Relaxed surfaces of ZnSiAg2Te4 (I-42m)

Miller indices refer to the conventional cell with roughly a = 6.0 Å, c = 12.8 Å. A slab's termination, or an adsorbate's site, needn't be the most stable one. Unless it was free, the lattice is the bulk crystal's, which may come from another functional.

A (001) slab (4 Ag, 2 Si, 8 Te and 2 Zn atoms), relaxed in r2SCAN+rVV10:
16
Lattice="6.0486 0 0 0 6.0486 0 0 0 27.2712" pbc="T T F"
Ag 0 3.024 8.41
Te 4.167 1.343 8.89
Te 1.881 4.705 8.89
Zn 0 0 10.351
Si 3.024 3.024 10.45
Te 1.462 1.656 11.923
Te 4.587 4.392 11.923
Ag 3.024 0 13.394
Ag 0 3.024 13.877
Te 4.486 1.368 15.348
Te 1.562 4.681 15.348
Si 0 0 16.821
Zn 3.024 3.024 16.921
Te 1.143 1.681 18.381
Te 4.906 4.368 18.381
Ag 3.024 0 18.862

A (001) slab (4 Ag, 2 Si, 8 Te and 2 Zn atoms), relaxed in r2SCAN+rVV10 with the first 8 atoms held:
16
Lattice="6.0486 0 0 0 6.0486 0 0 0 25.5489" pbc="T T F"
Te 1.572 1.572 10.191
Te 4.477 4.477 10.191
Ag 3.024 0 11.913
Ag 0 3.024 11.913
Te 4.596 1.452 13.636
Te 1.452 4.596 13.636
Si 0 0 15.131
Zn 3.024 3.024 15.131
Te 4.452 1.596 7.164
Te 1.596 4.452 7.164
Zn 0 0 8.596
Si 3.024 3.024 8.652
Te 1.495 1.495 16.701
Te 4.553 4.553 16.701
Ag 3.024 0 18.219
Ag 0 3.024 18.219

A (101) slab (12 Ag, 6 Si, 24 Te and 6 Zn atoms), relaxed in r2SCAN+rVV10 with the first 22 atoms held:
48
Lattice="7.7272 0 0 -2.9926 11.1322 0 0 0 30.8228" pbc="T T F"
Te 0.109 1.662 11.888
Te 2.476 7.228 11.888
Zn 5.36 1.007 12.674
Zn 0 6.573 12.674
Te 4.114 3.245 13.461
Te -1.246 8.811 13.461
Ag 1.496 2.65 14.043
Ag 3.864 8.216 14.043
Te 0.015 4.858 14.733
Te 2.382 10.424 14.733
Si 5.36 4.293 15.411
Si 0 9.859 15.411
Te 1.747 0.835 16.09
Te 4.114 6.401 16.09
Ag 6.856 0.37 16.78
Ag 1.496 5.937 16.78
Te 5.469 2.669 17.362
Te 0.109 8.235 17.362
Zn 2.993 2.014 18.149
Zn 5.36 7.58 18.149
Te 1.747 4.252 18.935
Te 4.114 9.818 18.935
Te 1.068 8.093 7.827
Te 6.53 2.604 7.959
Te 4.519 9.355 8.925
Te 2.255 4.011 8.978
Ag 4.167 2.165 9.326
Zn 6.556 0.565 9.516
Ag -1.017 7.806 9.493
Si 2.228 8.717 9.844
Si 0.045 3.482 9.968
Te 1.077 10.93 10.723
Te -1.367 5.445 10.774
Ag -1.717 10.272 11.106
Ag 3.659 4.779 11.168
Ag -0.863 3.464 19.619
Ag 1.506 8.904 19.776
Te 3.134 0.236 20.068
Te 5.358 5.861 20.139
Si -2.271 11.085 20.851
Si 2.986 5.053 20.997
Ag -0.735 7.768 21.329
Zn 4.094 8.197 21.253
Ag 4.665 1.901 21.553
Te -0.403 1.929 21.816
Te 1.83 7.125 21.951
Te -2.137 9.563 22.853
Te 3.329 3.757 22.989

A (102) slab (10 Ag, 5 Si, 20 Te and 5 Zn atoms), relaxed in r2SCAN+rVV10:
40
Lattice="6.0486 0 0 0 17.6638 0 0 0 23.4573" pbc="T T F"
Te 4.73 2.162 6.636
Te 4.789 10.87 6.932
Te 4.43 6.89 7.392
Te 4.282 15.641 7.416
Zn 5.696 0.196 7.892
Ag 5.495 4.389 7.912
Ag 5.487 13.265 8.004
Si 5.687 8.9 8.05
Ag 3.57 2.381 9.084
Ag 3.388 11.324 9.287
Te 1.747 0.192 9.515
Te 1.625 9.032 9.492
Te 1.558 4.485 9.637
Te 1.65 13.499 9.582
Si 3.013 15.655 9.571
Zn 3.016 6.659 9.674
Te 4.554 15.705 11.631
Ag 0.056 0.335 11.666
Te 4.64 2.653 11.676
Si 0.133 4.689 11.729
Zn 0.069 13.521 11.729
Te 4.64 6.726 11.781
Ag 0.056 9.044 11.791
Te 4.554 11.338 11.827
Zn 3.016 2.72 13.783
Te 1.558 4.894 13.821
Te 1.747 9.187 13.942
Si 3.013 11.388 13.886
Te 1.65 13.544 13.875
Te 1.625 0.346 13.966
Ag 3.388 15.718 14.17
Ag 3.57 6.998 14.373
Si 5.687 0.479 15.407
Ag 5.495 4.99 15.546
Ag 5.487 13.778 15.453
Zn 5.696 9.183 15.565
Te 4.282 11.402 16.041
Te 4.43 2.489 16.065
Te 4.789 16.173 16.525
Te 4.73 7.217 16.821

A (105) slab (10 Ag, 5 Si, 20 Te and 5 Zn atoms), relaxed in r2SCAN+rVV10 with the first 16 atoms held:
40
Lattice="6.0486 0 0 -3.0243 16.434 0 0 0 27.5959" pbc="T T F"
Si 3.024 2.258 11.513
Te 1.452 13.877 11.937
Ag 0 9.083 12.106
Te 1.572 4.18 12.321
Zn 3.024 15.909 12.698
Te -1.452 11.204 13.075
Ag 3.024 6.3 13.29
Te 4.477 1.507 13.458
Si 0 13.126 13.882
Te 1.452 8.311 14.306
Ag 0 3.518 14.474
Te -1.452 15.048 14.689
Zn 3.024 10.343 15.066
Te 4.596 5.639 15.443
Ag 3.024 0.735 15.659
Te 1.452 12.375 15.827
Te 4.257 8.618 7.296
Te 1.151 6.28 8.25
Te -1.483 12.821 8.29
Ag 2.906 4.408 8.616
Zn -0.538 10.491 8.615
Si 2.86 7.934 9.201
Te 4.648 2.777 9.631
Te 1.623 9.975 10.099
Zn -0.089 5.068 10.295
Ag -0.631 14.39 10.256
Te 1.421 0.48 10.656
Ag 3.429 12.109 10.656
Te 4.391 7.117 11.124
Si -0.085 7.646 16.229
Ag 2.609 14.802 16.483
Te 0.878 2.214 16.757
Te 4.125 9.144 17.228
Ag -0.412 11.214 17.156
Si 4.549 1.728 17.439
Zn 2.997 5.324 17.512
Ag 0.347 4.473 18.225
Te 0.949 15.92 18.237
Te 1.199 7.022 18.355
Te 3.904 3.502 19.141
